Relaxed surfaces of Ba2AuBi (Fm-3m)

Miller indices refer to the conventional cell with roughly a = 8.3 Å. A slab's termination, or an adsorbate's site, needn't be the most stable one. Unless it was free, the lattice is the bulk crystal's, which may come from another functional.

A (111) slab with O added as an adsorbate (4 Au, 8 Ba, 4 Bi and 1 O atoms), relaxed in r2SCAN+rVV10 with the first 11 atoms held:
17
Lattice="5.8538 0 0 0 10.1391 0 0 0 25.3592" pbc="T T F"
Au 0 3.33 7.077
Ba 2.927 1.87 7.778
Ba 0 6.566 7.785
Bi 0 10.01 8.799
Bi 2.927 5.186 9.031
Ba 0 3.298 10.286
Ba 2.927 8.533 10.367
Au 2.927 1.717 11.436
Au 0 6.732 11.423
Ba 0 10.056 12.492
Ba 2.927 5.151 12.573
Bi 0.174 3.331 13.837
Bi 2.747 8.483 13.917
O 4.628 9.369 14.628
Ba 3.285 1.61 15.024
Ba 5.564 6.872 15.196
Au 2.814 5.092 15.729

A (111) slab with O added as an adsorbate (4 Au, 8 Ba, 4 Bi and 1 O atoms), relaxed in r2SCAN+rVV10 with the first 11 atoms held:
17
Lattice="5.8538 0 0 0 10.1391 0 0 0 25.3592" pbc="T T F"
Au 0 3.33 7.077
Ba 2.927 1.87 7.778
Ba 0 6.566 7.785
Bi 0 10.01 8.799
Bi 2.927 5.186 9.031
Ba 0 3.298 10.286
Ba 2.927 8.533 10.367
Au 2.927 1.717 11.436
Au 0 6.732 11.423
Ba 0 10.056 12.492
Ba 2.927 5.151 12.573
Bi 5.801 3.413 13.747
Bi 2.952 8.426 13.989
O 0.36 1.412 14.487
Ba 2.766 1.702 14.992
Ba 0.038 6.665 15.247
Au 2.937 5.062 15.784

A (111) slab with O added as an adsorbate (4 Au, 8 Ba, 4 Bi and 1 O atoms), relaxed in r2SCAN+rVV10 with the first 11 atoms held:
17
Lattice="5.8538 0 0 0 10.1391 0 0 0 25.3592" pbc="T T F"
Au 0 3.33 7.077
Ba 2.927 1.87 7.778
Ba 0 6.566 7.785
Bi 0 10.01 8.799
Bi 2.927 5.186 9.031
Ba 0 3.298 10.286
Ba 2.927 8.533 10.367
Au 2.927 1.717 11.436
Au 0 6.732 11.423
Ba 0 10.056 12.492
Ba 2.927 5.151 12.573
Bi 0.119 3.2 13.769
Bi 2.877 8.983 14.174
Au 2.865 6.666 15.414
Ba 3.06 2.422 15.5
Ba 5.683 5.674 16.045
O 3.389 4.724 16.221

A (111) slab with O added as an adsorbate (4 Au, 8 Ba, 4 Bi and 1 O atoms, net moment 0.3 μB), relaxed in r2SCAN+rVV10 with the first 11 atoms held:
17
Lattice="5.8538 0 0 0 10.1391 0 0 0 25.3592" pbc="T T F"
Au 0 3.33 7.077
Ba 2.927 1.87 7.778
Ba 0 6.566 7.785
Bi 0 10.01 8.799
Bi 2.927 5.186 9.031
Ba 0 3.298 10.286
Ba 2.927 8.533 10.367
Au 2.927 1.717 11.436
Au 0 6.732 11.423
Ba 0 10.056 12.492
Ba 2.927 5.151 12.573
Bi 2.839 8.308 13.73
Au 2.274 2.524 14.009
Bi 5.393 3.186 14.122
Ba 5.816 7.066 15.065
O 5.59 9.395 15.105
Ba 3.936 0.57 15.945

A (111) slab with S added as an adsorbate (4 Au, 8 Ba, 4 Bi and 1 S atoms), relaxed in r2SCAN+rVV10 with the first 11 atoms held:
17
Lattice="5.8538 0 0 0 10.1391 0 0 0 25.3592" pbc="T T F"
Au 0 3.33 7.077
Ba 2.927 1.87 7.778
Ba 0 6.566 7.785
Bi 0 10.01 8.799
Bi 2.927 5.186 9.031
Ba 0 3.298 10.286
Ba 2.927 8.533 10.367
Au 2.927 1.717 11.436
Au 0 6.732 11.423
Ba 0 10.056 12.492
Ba 2.927 5.151 12.573
Bi 0.001 3.234 13.81
Bi 2.926 8.791 14.037
Ba 2.928 2.038 15.308
Au 2.931 6.618 15.54
Ba 0.004 5.548 16.343
S 2.931 4.668 16.963

A (111) slab with S added as an adsorbate (4 Au, 8 Ba, 4 Bi and 1 S atoms), relaxed in r2SCAN+rVV10 with the first 11 atoms held:
17
Lattice="5.8538 0 0 0 10.1391 0 0 0 25.3592" pbc="T T F"
Au 0 3.33 7.077
Ba 2.927 1.87 7.778
Ba 0 6.566 7.785
Bi 0 10.01 8.799
Bi 2.927 5.186 9.031
Ba 0 3.298 10.286
Ba 2.927 8.533 10.367
Au 2.927 1.717 11.436
Au 0 6.732 11.423
Ba 0 10.056 12.492
Ba 2.927 5.151 12.573
Bi 5.842 3.324 13.79
Bi 3.09 8.429 13.953
Ba 2.866 1.813 15.12
S 1.13 9.436 15.338
Ba 0.118 6.539 15.384
Au 3.018 5.056 15.815

A (111) slab with S added as an adsorbate (4 Au, 8 Ba, 4 Bi and 1 S atoms), relaxed in r2SCAN+rVV10 with the first 11 atoms held:
17
Lattice="5.8538 0 0 0 10.1391 0 0 0 25.3592" pbc="T T F"
Au 0 3.33 7.077
Ba 2.927 1.87 7.778
Ba 0 6.566 7.785
Bi 0 10.01 8.799
Bi 2.927 5.186 9.031
Ba 0 3.298 10.286
Ba 2.927 8.533 10.367
Au 2.927 1.717 11.436
Au 0 6.732 11.423
Ba 0 10.056 12.492
Ba 2.927 5.151 12.573
Bi 5.764 3.259 13.808
Bi 3.039 8.573 14.086
Ba 2.534 1.742 15.567
Au 4.045 4.453 15.567
Ba 0.559 6.56 15.574
S 2.271 4.563 17.05

A (111) slab with S added as an adsorbate (4 Au, 8 Ba, 4 Bi and 1 S atoms), relaxed in r2SCAN+rVV10 with the first 11 atoms held:
17
Lattice="5.8538 0 0 0 10.1391 0 0 0 25.3592" pbc="T T F"
Au 0 3.33 7.077
Ba 2.927 1.87 7.778
Ba 0 6.566 7.785
Bi 0 10.01 8.799
Bi 2.927 5.186 9.031
Ba 0 3.298 10.286
Ba 2.927 8.533 10.367
Au 2.927 1.717 11.436
Au 0 6.732 11.423
Ba 0 10.056 12.492
Ba 2.927 5.151 12.573
Bi 0.011 3.238 13.909
Bi 2.968 8.567 13.952
Ba 2.891 1.625 15.184
Au 4.119 4.505 15.591
Ba 0.573 6.69 15.934
S 3.129 5.792 17.2

A (111) slab (4 Au, 8 Ba and 4 Bi atoms), relaxed in r2SCAN+rVV10 with the first 11 atoms held:
16
Lattice="5.8538 0 0 0 10.1391 0 0 0 25.3592" pbc="T T F"
Au 0 3.33 7.077
Ba 2.927 1.87 7.778
Ba 0 6.566 7.785
Bi 0 10.01 8.799
Bi 2.927 5.186 9.031
Ba 0 3.298 10.286
Ba 2.927 8.533 10.367
Au 2.927 1.717 11.436
Au 0 6.732 11.423
Ba 0 10.056 12.492
Ba 2.927 5.151 12.573
Bi 0 3.265 13.826
Bi 2.927 8.587 14.057
Ba 2.927 1.893 15.076
Ba 0 6.587 15.071
Au 2.927 5.14 15.78
